Relaxed point defects in AgAlSnSe4 (Imma)

Each is one defect in a periodic cell, named by the atoms that it adds and removes. Nearby atoms may have rearranged, and its site needn't be the most stable one. Unless it was free, the lattice is the bulk crystal's, which may come from another functional.

Be in place of one Al atom (Ag8Al7BeSe32Sn8, charge -1), relaxed in r2SCAN:
56
Lattice="-7.9534 7.6995 0 -7.9534 -7.6995 0 0 7.6995 11.0234" pbc="T T T"
Al -11.929 0.003 0.003
Se -13.665 -1.914 0.085
Se -10.199 -1.924 0.062
Se -5.707 -1.929 0.06
Se -2.236 -1.915 0.073
Ag -7.959 -5.834 1.202
Ag -7.954 1.931 1.182
Se -11.91 -0.047 2.61
Se -3.987 -0.044 2.605
Se -11.911 3.927 2.602
Se -3.99 3.925 2.603
Sn -9.945 -1.93 2.758
Sn -5.955 -1.929 2.756
Sn -9.919 5.813 2.787
Sn -5.978 5.811 2.798
Se -7.951 -3.787 2.89
Se -7.949 -0.068 2.906
Se -7.953 3.922 2.907
Se -7.949 7.647 2.968
Ag -11.946 1.967 4.362
Ag -3.948 1.956 4.359
Se -9.679 -1.938 5.444
Se -6.222 -1.932 5.443
Al -7.951 -0.004 5.51
Al -7.947 3.886 5.512
Se -9.652 5.814 5.459
Se -6.257 5.809 5.459
Be -8.007 7.654 5.526
Al -7.946 11.499 5.504
Se -9.678 1.933 5.576
Se -6.221 1.93 5.578
Se -9.652 9.579 5.566
Se -6.248 9.587 5.56
Ag -4.003 5.748 6.658
Ag -11.91 5.752 6.667
Se -7.959 7.746 8.048
Se -7.952 0.069 8.113
Se -7.945 3.785 8.13
Se -7.952 11.477 8.111
Sn -9.927 9.59 8.224
Sn -5.983 9.589 8.215
Sn -9.946 1.932 8.261
Sn -5.957 1.929 8.267
Se -11.94 3.775 8.418
Se -3.963 3.777 8.417
Se -11.948 7.748 8.417
Se -3.963 7.75 8.41
Ag -7.95 5.832 9.819
Ag -7.944 13.47 9.835
Se -10.192 9.619 10.938
Se -5.714 9.614 10.934
Al -3.977 7.699 11.019
Se -13.66 9.629 10.965
Se -2.247 9.627 10.956
Al -11.913 11.552 11.021
Al -3.992 11.551 11.02

Be in place of one Al atom (Ag8Al7BeSe32Sn8, charge +1), loosely relaxed in r2SCAN:
56
Lattice="-7.9534 7.6995 0 -7.9534 -7.6995 0 0 7.6995 11.0234" pbc="T T T"
Al -11.915 -3.851 -0.001
Se -10.171 -1.91 0.048
Al -11.916 0.004 0.03
Al -11.923 3.858 0.01
Se -13.687 -1.91 0.13
Se -5.74 -1.921 0.051
Se -2.222 -1.908 0.07
Ag -7.926 1.935 1.22
Ag -7.957 -5.922 1.334
Se -11.896 -0.066 2.623
Se -3.99 -0.049 2.578
Se -11.926 3.943 2.572
Se -3.957 3.908 2.565
Sn -9.929 -1.935 2.738
Sn -5.963 -1.914 2.748
Sn -9.937 5.82 2.767
Sn -5.943 5.762 2.845
Se -7.952 -3.802 2.922
Se -7.954 -0.066 2.921
Se -7.981 3.929 2.926
Se -7.95 7.634 3.192
Ag -4.032 1.937 4.282
Ag -11.915 1.988 4.273
Se -9.703 -1.941 5.439
Se -6.216 -1.912 5.44
Al -7.995 -0.015 5.509
Al -0.033 3.832 5.513
Al -7.997 3.858 5.523
Se -6.137 5.612 5.475
Se -9.768 5.761 5.464
Se -9.697 1.921 5.59
Se -6.216 1.906 5.595
Be -8.572 7.717 5.564
Se -9.764 9.65 5.583
Se -6.137 9.768 5.565
Ag -3.966 5.71 6.763
Ag -11.99 5.764 6.764
Se -7.969 7.768 7.881
Se -7.962 0.055 8.105
Se -7.954 3.777 8.121
Se -7.971 11.478 8.11
Sn -5.956 9.626 8.198
Sn -9.946 1.923 8.291
Sn -5.966 1.909 8.292
Sn -9.942 9.596 8.282
Se -3.961 7.756 8.414
Se -11.916 3.785 8.46
Se -3.981 3.759 8.466
Se -11.949 7.754 8.456
Ag -7.943 5.884 9.701
Ag -7.92 13.472 9.811
Se -5.734 9.608 10.907
Al -3.976 7.7 11.009
Se -13.696 9.614 10.993
Se -10.188 9.623 10.974
Se -2.222 9.607 10.982

Be in place of one Al atom (Ag8Al7BeSe32Sn8, atomic moments summing to 0.7 μB), loosely relaxed in r2SCAN:
56
Lattice="-7.9534 7.6995 0 -7.9534 -7.6995 0 0 7.6995 11.0234" pbc="T T T"
Se -5.735 -1.926 0.049
Al -11.938 0.003 0.033
Al -3.985 3.848 0.003
Al -11.93 3.853 0.011
Se -13.682 -1.912 0.131
Se -10.191 -1.91 0.057
Se -2.235 -1.913 0.065
Ag -7.937 1.941 1.201
Ag -7.973 -5.905 1.295
Se -11.908 -0.057 2.634
Se -3.996 -0.047 2.587
Se -11.928 3.936 2.582
Se -3.966 3.907 2.579
Sn -9.94 -1.931 2.749
Sn -5.965 -1.912 2.75
Sn -9.942 5.812 2.766
Se -7.948 -3.792 2.904
Se -7.958 -0.064 2.912
Se -7.974 3.93 2.924
Sn -5.949 5.772 2.853
Se -7.965 7.633 3.139
Ag -4.008 1.937 4.307
Ag -11.902 1.997 4.314
Se -9.68 -1.939 5.444
Se -6.22 -1.911 5.444
Al -7.965 -0.007 5.512
Al -7.952 3.859 5.531
Se -6.159 5.654 5.482
Se -9.738 5.769 5.464
Be -8.532 7.709 5.536
Al -7.946 11.535 5.51
Se -9.679 1.928 5.591
Se -6.22 1.907 5.594
Se -9.737 9.641 5.581
Se -6.162 9.732 5.558
Ag -3.95 5.697 6.725
Ag -11.968 5.762 6.737
Se -7.983 7.764 7.916
Se -7.967 0.056 8.118
Se -7.949 3.777 8.137
Se -7.968 11.473 8.115
Sn -5.962 9.616 8.19
Sn -9.95 1.924 8.285
Sn -5.97 1.908 8.292
Sn -9.946 9.593 8.277
Se -3.966 7.748 8.406
Se -11.924 3.786 8.452
Se -3.981 3.761 8.458
Se -11.956 7.748 8.453
Ag -7.959 5.888 9.74
Ag -7.927 13.464 9.833
Se -5.731 9.606 10.91
Al -3.992 7.695 11.008
Se -13.689 9.62 10.994
Se -10.197 9.62 10.976
Se -2.24 9.605 10.977
